Relaxed point defects in HfZnNi4 (F-43m)

Each is one defect in a periodic cell, named by the atoms that it adds and removes. Nearby atoms may have rearranged, and its site needn't be the most stable one. Unless it was free, the lattice is the bulk crystal's, which may come from another functional.

One interstitial C atom (CHf8Ni32Zn8), relaxed in r2SCAN with the lattice free:
49
Lattice="-6.7406 0.0266 6.6471 0 6.6738 6.6738 -0.0693 6.6898 -6.6898" pbc="T T T"
Ni -0.887 7.498 -4.186
Hf -3.385 6.676 -3.365
Ni -0.879 5.837 -2.525
Zn -1.724 8.371 -1.697
Ni -0.767 10.986 -1
Ni -4.226 7.544 -0.866
Ni -0.845 4.147 -0.836
Ni -2.543 5.835 -0.83
Hf -3.311 3.257 0.055
Ni -0.967 9.295 0.691
Ni -0.806 2.485 0.827
Ni -4.242 5.858 0.797
Ni -2.572 7.529 0.785
Zn -5.161 8.405 1.581
Zn -1.724 11.683 1.615
Zn -1.742 5.032 1.664
Ni -0.813 7.616 2.37
Ni -4.226 10.851 2.441
Ni -2.506 2.499 2.512
Ni -4.236 4.161 2.468
Ni -5.968 5.855 2.454
Ni -2.572 9.201 2.457
Hf -3.578 6.747 3.239
Hf -6.748 10.076 3.307
Ni -1.257 6.009 3.976
Ni -4.263 2.462 4.077
Ni -5.968 7.531 4.131
Ni -4.242 9.189 4.128
Ni -2.628 4.136 4.173
Ni -2.543 10.815 4.15
Zn -5.098 5.005 4.981
Zn -1.742 8.321 4.954
Zn -4.769 11.513 5.146
Ni -5.894 2.525 5.8
Ni -2.628 5.813 5.849
Ni -4.236 7.518 5.824
Ni -5.924 9.187 5.828
Hf -3.373 3.355 6.63
Hf -6.772 6.706 6.626
Hf -6.748 13.352 6.583
Ni -5.894 4.185 7.46
Ni -4.263 5.908 7.523
Ni -2.506 7.474 7.486
Ni -5.924 10.831 7.472
Zn -5.091 8.304 8.355
Ni -5.95 5.796 9.195
Hf -6.772 10.033 9.953
Ni -5.95 7.464 10.863
C -6.351 5.576 11.083
